Relaxed structures: HfZr2

Films of HfZr2 were cut with (10-10), (11-20) or (10-11) faces. Each has the bulk's composition, and bare surfaces. The in-plane lattice was held at the bulk's, and all atoms relaxed.

HfZr2 (P6/mmm), relaxed in r2SCAN:
{"group": "P6/mmm", "cell": {"a": 5.008, "c": 3.127}, "sites": [["Hf", "1a", 0, 0, 0], ["Zr", "2d", "1/3", "2/3", 0.5]]}

HfZr2 (P6/mmm), relaxed in PBEsol:
{"group": "P6/mmm", "cell": {"a": 4.947, "c": 3.09}, "sites": [["Hf", "1a", 0, 0, 0], ["Zr", "2d", "1/3", "2/3", 0.5]]}

HfZr2 (P6/mmm), relaxed in r2SCAN+SOC:
{"group": "P6/mmm", "cell": {"a": 5.007, "c": 3.125}, "sites": [["Hf", "1a", 0, 0, 0], ["Zr", "2d", "1/3", "2/3", 0.5]]}

The (10-10) surface of HfZr2 (P6/mmm), 8.6 Å film, relaxed in r2SCAN:
6
Lattice="5.0086 0 0 0 3.127 0 0 0 20.1399" pbc="T T F"
Zr 0 1.564 6.511
Hf 2.504 0 7.913
Zr 0 1.564 9.331
Zr 2.504 1.564 10.808
Hf 0 0 12.227
Zr 2.504 1.564 13.629

The (10-10) surface of HfZr2 (P6/mmm), 8.6 Å film, relaxed in PBEsol:
6
Lattice="4.9467 0 0 0 3.09 0 0 0 20.1399" pbc="T T F"
Zr 0 1.545 6.558
Hf 2.473 0 7.934
Zr 0 1.545 9.342
Zr 2.473 1.545 10.798
Hf 0 0 12.206
Zr 2.473 1.545 13.582

The (10-10) surface of HfZr2 (P6/mmm), 8.6 Å film, relaxed in r2SCAN+SOC:
6
Lattice="5.0069 0 0 0 3.1249 0 0 0 20.1399" pbc="T T F"
Zr 0 1.562 6.512
Hf 2.503 0 7.913
Zr 0 1.562 9.332
Zr 2.503 1.562 10.808
Hf 0 0 12.227
Zr 2.503 1.562 13.628

The (11-20) surface of HfZr2 (P6/mmm), 9.9 Å film, relaxed in r2SCAN:
12
Lattice="3.127 0 0 0 8.6752 0 0 0 20.42" pbc="T T F"
Zr 1.564 1.461 6.468
Zr 1.564 7.214 6.468
Hf 0 4.338 6.68
Hf 0 0 8.803
Zr 1.564 2.894 8.952
Zr 1.564 5.781 8.952
Zr 1.564 1.443 11.468
Zr 1.564 7.232 11.468
Hf 0 4.338 11.617
Hf 0 0 13.74
Zr 1.564 2.876 13.952
Zr 1.564 5.799 13.952

The (11-20) surface of HfZr2 (P6/mmm), 9.9 Å film, relaxed in PBEsol:
12
Lattice="3.09 0 0 0 8.5679 0 0 0 20.42" pbc="T T F"
Zr 1.545 1.441 6.515
Zr 1.545 7.127 6.515
Hf 0 4.284 6.723
Hf 0 0 8.819
Zr 1.545 2.854 8.97
Zr 1.545 5.714 8.97
Zr 1.545 1.43 11.45
Zr 1.545 7.138 11.45
Hf 0 4.284 11.601
Hf 0 0 13.697
Zr 1.545 2.843 13.905
Zr 1.545 5.725 13.905

The (11-20) surface of HfZr2 (P6/mmm), 9.9 Å film, relaxed in r2SCAN+SOC:
12
Lattice="3.1249 0 0 0 8.6722 0 0 0 20.42" pbc="T T F"
Zr 1.562 1.466 6.469
Zr 1.562 7.206 6.469
Hf 0 4.336 6.681
Hf 0 0 8.802
Zr 1.562 2.893 8.956
Zr 1.562 5.779 8.956
Zr 1.562 1.443 11.464
Zr 1.562 7.229 11.464
Hf 0 4.336 11.618
Hf 0 0 13.739
Zr 1.562 2.87 13.951
Zr 1.562 5.802 13.951

The (10-11) surface of HfZr2 (P6/mmm), 10.0 Å film, relaxed in r2SCAN:
12
Lattice="5.9046 -0.0004 0 -2.124 4.536 0 0 0 21.3537" pbc="T T F"
Zr 4.63 2.168 6.493
Hf 1.712 0.802 6.994
Zr 2.521 3.946 7.276
Zr 0.374 2.941 9.009
Hf 3.322 1.555 9.389
Zr 0.376 0.176 9.839
Zr 2.005 3.704 11.515
Hf -0.94 2.325 11.964
Zr 2.007 0.94 12.345
Zr 3.641 4.47 14.078
Hf 0.67 3.079 14.36
Zr 3.656 1.712 14.861

The (10-11) surface of HfZr2 (P6/mmm), 10.0 Å film, relaxed in PBEsol:
12
Lattice="5.8325 0 0 -2.0977 4.4799 0 0 0 21.3537" pbc="T T F"
Zr 4.604 2.156 6.553
Hf 1.702 0.797 7.033
Zr 2.502 3.903 7.33
Zr 0.381 2.909 9.032
Hf 3.287 1.539 9.399
Zr 0.369 0.173 9.855
Zr 1.984 3.66 11.499
Hf -0.934 2.294 11.955
Zr 1.972 0.923 12.322
Zr 3.586 4.41 14.023
Hf 0.651 3.036 14.321
Zr 3.581 1.677 14.801

The (10-11) surface of HfZr2 (P6/mmm), 10.0 Å film, relaxed in r2SCAN+SOC:
12
Lattice="5.902 -0.0007 0 -2.1232 4.5344 0 0 0 21.3537" pbc="T T F"
Zr 4.628 2.167 6.494
Hf 1.71 0.801 6.994
Zr 2.518 3.943 7.277
Zr 0.375 2.94 9.011
Hf 3.32 1.555 9.39
Zr 0.375 0.176 9.839
Zr 2.005 3.703 11.515
Hf -0.94 2.324 11.964
Zr 2.006 0.939 12.343
Zr 3.641 4.469 14.077
Hf 0.671 3.078 14.359
Zr 3.654 1.711 14.86
